Relaxed point defects in Mg3HgO4 (Pmn21)

Each is one defect in a periodic cell, named by the atoms that it adds and removes. Nearby atoms may have rearranged, and its site needn't be the most stable one. Unless it was free, the lattice is the bulk crystal's, which may come from another functional.

One interstitial O atom (Hg20Mg60O81, charge -2), loosely relaxed in r2SCAN:
161
Lattice="-13.4201 0 0 -6.7101 -5.8026 10.7422 -6.7101 11.6051 5.3711" pbc="T T T"
O -8.635 3.776 1.917
O -13.448 1.143 2.009
O -6.734 1.209 1.954
O -15.296 3.731 1.964
O -4.901 3.78 1.976
O -11.644 3.591 2.073
O -10.065 0.867 2.313
O -3.375 0.91 2.306
Hg -6.684 -0.961 2.632
Hg -13.39 4.869 2.624
Mg -10.192 4.862 2.61
Mg -10.044 -1.052 2.706
Hg -13.385 -1 2.699
Mg -3.361 -1.031 2.672
Mg -15.115 1.931 2.704
Mg -8.439 1.962 2.657
Mg -5.044 1.95 2.66
Hg -6.826 4.85 2.658
Mg -3.364 4.773 2.674
Mg -11.753 1.829 2.765
O -3.356 -1.233 4.624
O -8.195 2.015 4.608
O -5.209 2.013 4.614
O -10.083 4.479 4.629
O -16.763 4.558 4.637
O -11.96 7.813 4.599
O -10.057 -1.234 4.668
O -11.919 1.931 4.719
O -14.92 1.99 4.666
O -18.564 7.837 4.667
O -14.977 7.843 4.702
O -8.028 7.944 4.777
O -6.711 -0.951 4.94
O -13.416 -0.968 5.01
O -13.428 4.844 5.009
O -6.705 4.876 4.976
O -13.404 10.66 4.986
O -6.66 10.746 5.024
Hg -10 6.738 5.231
Mg -15.093 -1.993 5.32
Mg -5.047 -1.981 5.31
Hg -16.797 0.928 5.341
Mg -6.708 0.983 5.33
Mg -11.755 3.802 5.344
Mg -8.388 3.838 5.345
Mg -5.046 3.838 5.323
Mg -13.431 6.798 5.326
Mg -11.742 9.593 5.327
Mg -11.735 -1.967 5.398
Mg -8.367 -1.971 5.373
Mg -13.436 0.96 5.419
Hg -10.008 0.954 5.393
Mg -15.079 3.823 5.364
Hg -16.77 6.692 5.397
Mg -6.635 6.805 5.427
Mg -18.438 9.662 5.391
Mg -15.093 9.672 5.385
Mg -8.334 9.715 5.425
O -18.291 -2.03 7.247
O -15.257 -2.085 7.265
O -8.561 -2.062 7.323
O -6.694 1.169 7.271
O -15.252 3.74 7.332
O -11.55 3.72 7.325
O -8.526 3.714 7.322
O -18.241 3.768 7.265
O -13.41 6.984 7.312
O -15.255 9.55 7.343
O -11.554 9.546 7.298
O -11.56 -2.064 7.352
O -13.404 1.16 7.377
O -20.078 6.951 7.389
O -18.255 9.527 7.351
O -8.546 9.569 7.372
O -16.751 0.896 7.628
O -10.037 6.683 7.589
O -10.024 0.895 7.705
O -16.749 6.694 7.714
Mg -16.767 -1.058 8.005
Mg -18.437 1.936 7.993
Mg -15.097 1.917 8.031
Mg -10.034 4.749 8.017
Hg -13.381 4.829 8.011
Mg -15.077 7.727 8.049
Mg -11.701 7.708 7.987
Mg -8.377 7.707 8.005
Mg -15.106 -3.879 8.061
Mg -11.735 -3.893 8.064
Mg -8.391 -3.872 8.056
Mg -18.444 -3.788 8.09
Hg -13.449 -1.023 8.062
Mg -10.049 -1.047 8.077
Hg -6.68 -0.967 8.094
Mg -11.706 1.91 8.071
Mg -8.326 1.904 8.093
Hg -20.096 4.76 8.081
Mg -16.755 4.75 8.065
Mg -18.416 7.714 8.095
O -16.716 -1.346 9.887
O -18.679 2.153 9.865
O -14.905 -3.819 10.013
O -11.915 -3.786 10.025
O -8.233 -3.797 10.016
O -18.656 -3.651 10.047
O -10.096 -1.228 10.037
O -14.897 2.023 10.003
O -11.882 2.006 10.031
O -16.731 4.591 10.033
O -10.025 4.558 9.998
O -21.634 7.792 9.978
O -14.895 7.814 10.012
O -11.89 7.798 9.955
O -8.122 1.985 10.056
O -18.609 7.817 10.052
O -20.228 -0.95 10.31
O -13.421 -0.935 10.364
O -20.123 4.886 10.388
O -13.378 4.864 10.351
Hg -10.068 -4.876 10.728
Mg -13.415 -4.818 10.736
Hg -16.851 -4.735 10.734
Mg -15.104 -1.978 10.702
Hg -9.948 0.952 10.737
Mg -18.443 3.84 10.713
Mg -11.712 3.828 10.742
Hg -10.056 6.716 10.733
Mg -13.383 6.803 10.735
Mg -20.11 -4.72 10.784
Mg -11.766 -1.962 10.759
Mg -8.411 -1.974 10.75
Hg -16.612 1.036 10.752
Mg -13.38 0.997 10.763
Mg -21.761 3.81 10.762
Mg -15.046 3.859 10.755
Hg -16.744 6.745 10.75
Mg -20.132 6.81 10.76
Mg -18.405 -1.717 10.857
Mg -19.896 0.966 10.853
O -18.158 0.175 11.788
O -13.374 1.22 12.714
O -18.232 3.663 12.671
O -22.003 3.799 12.724
O -15.194 3.79 12.712
O -11.547 3.779 12.712
O -20.13 6.963 12.729
O -13.397 7.03 12.7
O -20.294 1.229 12.818
O -23.512 6.745 13.048
O -10.099 0.907 13.058
O -16.771 6.674 13.063
Mg -18.378 1.731 13.333
Mg -11.717 1.956 13.445
Hg -20.054 4.733 13.401
Mg -16.76 4.713 13.431
Mg -21.906 1.98 13.489
Mg -23.487 4.82 13.465
Hg -13.373 4.892 13.463
O -16.538 0.982 13.622
Mg -14.958 2.024 13.576
O -23.479 4.643 15.427
O -16.751 4.572 15.401

One Hg vacancy (Hg19Mg60O80, charge -2), relaxed in r2SCAN:
159
Lattice="-13.4201 0 0 -6.7101 -5.8026 10.7422 -6.7101 11.6051 5.3711" pbc="T T T"
O -15.361 3.697 1.914
O -11.485 3.702 1.916
O -13.419 1.169 1.961
O -6.709 1.223 1.965
O -8.541 3.799 1.97
O -4.881 3.801 1.971
O -10.065 0.909 2.324
O -3.356 0.907 2.323
Hg -6.71 -0.947 2.639
Mg -10.078 -1.021 2.691
Mg -3.342 -1.022 2.691
Hg -13.42 -0.946 2.686
Mg -15.082 1.993 2.679
Mg -11.758 1.995 2.68
Mg -8.409 1.97 2.673
Mg -5.01 1.971 2.674
Mg -10.123 4.77 2.674
Mg -3.299 4.77 2.674
Hg -6.713 4.867 2.677
O -8.213 2.036 4.632
O -5.208 2.036 4.633
O -18.629 7.848 4.646
O -8.212 7.847 4.645
O -14.935 7.863 4.648
O -11.906 7.864 4.649
O -10.073 -1.22 4.65
O -3.348 -1.221 4.65
O -14.922 2.008 4.652
O -11.92 2.007 4.653
O -16.78 4.591 4.655
O -10.062 4.592 4.655
O -13.422 -0.94 5.005
O -6.711 -0.925 4.957
O -6.711 4.89 5.005
O -13.421 10.696 4.992
O -6.71 10.688 4.986
O -13.421 4.892 5.225
Mg -8.377 -1.95 5.344
Mg -5.044 -1.95 5.346
Hg -16.768 0.965 5.344
Hg -10.074 0.966 5.344
Mg -6.71 1.013 5.348
Mg -15.055 3.862 5.337
Mg -11.787 3.861 5.336
Hg -16.758 6.744 5.333
Hg -10.084 6.744 5.333
Mg -13.421 6.809 5.339
Mg -15.091 -1.966 5.373
Mg -11.751 -1.965 5.372
Mg -13.422 1.006 5.386
Mg -8.379 3.857 5.359
Mg -5.042 3.858 5.36
Mg -6.71 6.827 5.375
Mg -18.461 9.663 5.377
Mg -15.1 9.678 5.364
Mg -11.741 9.679 5.364
Mg -8.38 9.662 5.377
O -15.272 -2.052 7.33
O -11.569 -2.052 7.329
O -18.284 -2.035 7.293
O -8.557 -2.035 7.292
O -6.709 1.207 7.3
O -15.313 3.729 7.324
O -11.529 3.729 7.323
O -18.293 3.762 7.321
O -8.548 3.762 7.321
O -20.129 7.003 7.341
O -13.42 7.068 7.329
O -18.286 9.557 7.335
O -15.284 9.581 7.325
O -11.556 9.58 7.325
O -8.554 9.556 7.335
O -13.42 1.184 7.352
O -16.782 0.902 7.658
O -10.057 0.902 7.658
O -16.781 6.716 7.675
O -10.058 6.715 7.675
Hg -13.421 4.847 7.901
Mg -18.454 -3.842 8.031
Mg -8.385 -3.842 8.029
Mg -16.786 -1.033 8.047
Mg -10.054 -1.032 8.046
Mg -18.448 1.934 8.037
Mg -8.391 1.934 8.037
Mg -16.782 4.771 8.048
Mg -10.059 4.77 8.047
Mg -15.113 7.753 8.034
Mg -11.727 7.753 8.035
Mg -15.107 -3.87 8.066
Mg -11.733 -3.869 8.067
Hg -13.42 -0.975 8.06
Hg -6.711 -0.953 8.062
Mg -15.115 1.93 8.055
Mg -11.725 1.93 8.055
Hg -20.13 4.832 8.059
Mg -18.446 7.738 8.06
Mg -8.394 7.737 8.059
O -18.647 -3.757 9.979
O -14.933 -3.766 10.025
O -11.908 -3.766 10.025
O -8.193 -3.758 9.977
O -16.785 -1.213 10.001
O -10.059 -1.212 10
O -18.627 2.022 9.986
O -14.935 2.014 10.017
O -11.906 2.015 10.016
O -8.214 2.023 9.986
O -16.787 4.582 10.015
O -10.056 4.581 10.015
O -21.631 7.817 10.022
O -18.631 7.817 10.023
O -14.928 7.832 9.997
O -11.912 7.832 9.997
O -20.132 -0.909 10.302
O -13.422 4.87 10.301
O -13.422 -0.927 10.363
O -20.131 4.863 10.377
Mg -20.13 -4.774 10.74
Mg -13.421 -4.774 10.742
Mg -13.42 1.016 10.743
Mg -15.084 3.847 10.71
Mg -11.759 3.848 10.71
Hg -16.767 6.737 10.725
Hg -10.074 6.736 10.726
Mg -13.42 6.8 10.698
Hg -16.822 -4.791 10.771
Hg -10.018 -4.789 10.771
Mg -18.489 -1.935 10.794
Mg -15.109 -1.941 10.752
Mg -11.733 -1.94 10.752
Mg -8.355 -1.936 10.792
Hg -16.807 0.932 10.752
Hg -10.034 0.933 10.751
Mg -20.131 1.008 10.797
Mg -21.799 3.822 10.755
Mg -18.463 3.822 10.755
Mg -20.131 6.801 10.767
O -13.42 1.235 12.704
O -20.13 1.381 12.66
O -22.028 3.787 12.711
O -18.233 3.788 12.711
O -15.26 3.781 12.682
O -11.581 3.782 12.682
O -20.129 6.986 12.731
O -13.419 7.009 12.664
O -23.495 6.732 13.04
O -16.765 6.733 13.039
O -16.763 0.93 13.056
O -10.078 0.93 13.057
Mg -21.787 1.927 13.415
Mg -18.474 1.928 13.416
Mg -15.108 1.96 13.424
Mg -11.733 1.961 13.424
Mg -23.511 4.8 13.443
Hg -20.131 4.76 13.397
Mg -16.75 4.8 13.443
Hg -13.421 4.86 13.412
O -23.5 4.628 15.407
O -16.761 4.629 15.407
